Relaxed structures from a DFT study of BCl adsorbed on Ir(111)

They can include metastable forms and reference structures, such as a clean host or a free molecule. Learned potentials proposed many of the starting structures, and made any amorphous part.

A slab (BClIr96), relaxed in rev-vdW-DF2 with the first 64 atoms held:
98
Lattice="10.9144 0 0 -5.4572 9.4522 0 0 0 27.5" pbc="T T F"
Ir 1.364 0.788 6
Ir 4.093 0.788 6
Ir 6.822 0.788 6
Ir 9.55 0.788 6
Ir 0 3.151 6
Ir 2.729 3.151 6
Ir 5.457 3.151 6
Ir 8.186 3.151 6
Ir -1.364 5.514 6
Ir 1.364 5.514 6
Ir 4.093 5.514 6
Ir 6.822 5.514 6
Ir -2.729 7.877 6
Ir 0 7.877 6
Ir 2.729 7.877 6
Ir 5.457 7.877 6
Ir 0 0 8.228
Ir 2.729 0 8.228
Ir 5.457 0 8.228
Ir 8.186 0 8.228
Ir -1.364 2.363 8.228
Ir 1.364 2.363 8.228
Ir 4.093 2.363 8.228
Ir 6.822 2.363 8.228
Ir -2.729 4.726 8.228
Ir 0 4.726 8.228
Ir 2.729 4.726 8.228
Ir 5.457 4.726 8.228
Ir -4.093 7.089 8.228
Ir -1.364 7.089 8.228
Ir 1.364 7.089 8.228
Ir 4.093 7.089 8.228
Ir 0 1.575 10.456
Ir 2.729 1.575 10.456
Ir 5.457 1.575 10.456
Ir 8.186 1.575 10.456
Ir -1.364 3.938 10.456
Ir 1.364 3.938 10.456
Ir 4.093 3.938 10.456
Ir 6.822 3.938 10.456
Ir -2.729 6.301 10.456
Ir 0 6.301 10.456
Ir 2.729 6.301 10.456
Ir 5.457 6.301 10.456
Ir -4.093 8.665 10.456
Ir -1.364 8.665 10.456
Ir 1.364 8.665 10.456
Ir 4.093 8.665 10.456
Ir 1.364 0.788 12.684
Ir 4.093 0.788 12.684
Ir 6.822 0.788 12.684
Ir 9.55 0.788 12.684
Ir 0 3.151 12.684
Ir 2.729 3.151 12.684
Ir 5.457 3.151 12.684
Ir 8.186 3.151 12.684
Ir -1.364 5.514 12.684
Ir 1.364 5.514 12.684
Ir 4.093 5.514 12.684
Ir 6.822 5.514 12.684
Ir -2.729 7.877 12.684
Ir 0 7.877 12.684
Ir 2.729 7.877 12.684
Ir 5.457 7.877 12.684
Ir 0.006 -0.001 14.905
Ir 8.19 0 14.9
Ir -1.367 2.366 14.897
Ir 1.368 2.361 14.898
Ir 4.101 2.362 14.898
Ir 6.839 2.366 14.904
Ir -2.726 4.724 14.911
Ir -0.004 4.727 14.897
Ir 2.732 4.722 14.905
Ir 5.467 4.731 14.897
Ir -1.358 7.073 14.904
Ir 1.366 7.086 14.9
Ir 4.096 7.088 14.903
Ir 6.823 7.078 14.897
Ir -2.724 9.446 14.898
Ir 0.002 9.451 14.903
Ir 8.201 1.539 17.081
Ir 0.015 1.568 17.085
Ir 2.744 1.566 17.079
Ir 5.468 1.569 17.085
Ir -1.298 3.9 17.149
Ir 1.378 3.929 17.085
Ir 4.11 3.926 17.082
Ir 6.788 3.91 17.146
Ir -2.721 6.344 17.146
Ir 0.039 6.306 17.081
Ir 2.74 6.294 17.084
Ir 5.44 6.311 17.08
Ir -4.073 8.656 17.082
Ir -1.353 8.658 17.085
Ir 1.376 8.658 17.083
Ir 4.105 8.659 17.084
B -2.702 4.711 18.511
Cl -2.706 4.715 20.255

A slab (BClIr96), relaxed in rev-vdW-DF2 with the first 64 atoms held:
98
Lattice="10.9144 0 0 -5.4572 9.4522 0 0 0 27.5" pbc="T T F"
Ir 1.364 0.788 6
Ir 4.093 0.788 6
Ir 6.822 0.788 6
Ir 9.55 0.788 6
Ir 0 3.151 6
Ir 2.729 3.151 6
Ir 5.457 3.151 6
Ir 8.186 3.151 6
Ir -1.364 5.514 6
Ir 1.364 5.514 6
Ir 4.093 5.514 6
Ir 6.822 5.514 6
Ir -2.729 7.877 6
Ir 0 7.877 6
Ir 2.729 7.877 6
Ir 5.457 7.877 6
Ir 0 0 8.228
Ir 2.729 0 8.228
Ir 5.457 0 8.228
Ir 8.186 0 8.228
Ir -1.364 2.363 8.228
Ir 1.364 2.363 8.228
Ir 4.093 2.363 8.228
Ir 6.822 2.363 8.228
Ir -2.729 4.726 8.228
Ir 0 4.726 8.228
Ir 2.729 4.726 8.228
Ir 5.457 4.726 8.228
Ir -4.093 7.089 8.228
Ir -1.364 7.089 8.228
Ir 1.364 7.089 8.228
Ir 4.093 7.089 8.228
Ir 0 1.575 10.456
Ir 2.729 1.575 10.456
Ir 5.457 1.575 10.456
Ir 8.186 1.575 10.456
Ir -1.364 3.938 10.456
Ir 1.364 3.938 10.456
Ir 4.093 3.938 10.456
Ir 6.822 3.938 10.456
Ir -2.729 6.301 10.456
Ir 0 6.301 10.456
Ir 2.729 6.301 10.456
Ir 5.457 6.301 10.456
Ir -4.093 8.665 10.456
Ir -1.364 8.665 10.456
Ir 1.364 8.665 10.456
Ir 4.093 8.665 10.456
Ir 1.364 0.788 12.684
Ir 4.093 0.788 12.684
Ir 6.822 0.788 12.684
Ir 9.55 0.788 12.684
Ir 0 3.151 12.684
Ir 2.729 3.151 12.684
Ir 5.457 3.151 12.684
Ir 8.186 3.151 12.684
Ir -1.364 5.514 12.684
Ir 1.364 5.514 12.684
Ir 4.093 5.514 12.684
Ir 6.822 5.514 12.684
Ir -2.729 7.877 12.684
Ir 0 7.877 12.684
Ir 2.729 7.877 12.684
Ir 5.457 7.877 12.684
Ir 2.72 0.005 14.875
Ir 8.196 0.001 14.875
Ir -1.36 2.361 14.908
Ir 1.367 2.362 14.905
Ir 4.098 2.353 14.904
Ir 6.825 2.353 14.904
Ir -2.719 4.728 14.904
Ir 0.004 4.716 14.875
Ir 2.727 4.726 14.903
Ir 5.461 4.724 14.895
Ir -4.082 7.09 14.904
Ir -1.351 7.092 14.917
Ir 1.362 7.09 14.917
Ir 4.092 7.09 14.903
Ir 0.004 9.439 14.917
Ir -5.455 9.45 14.905
Ir 0.01 1.57 17.086
Ir 2.743 1.56 17.078
Ir 5.466 1.598 17.089
Ir 8.195 1.559 17.08
Ir -1.346 3.938 17.08
Ir 1.37 3.938 17.079
Ir 4.105 3.93 17.079
Ir 6.838 3.929 17.082
Ir -2.744 6.282 17.089
Ir 2.769 6.278 17.092
Ir 5.47 6.295 17.079
Ir -4.072 8.66 17.078
Ir 4.096 8.66 17.079
Ir 0.017 6.275 17.163
Ir -1.37 8.668 17.168
Ir 1.395 8.663 17.163
B 0.001 7.876 18.582
Cl 0.006 7.872 20.321
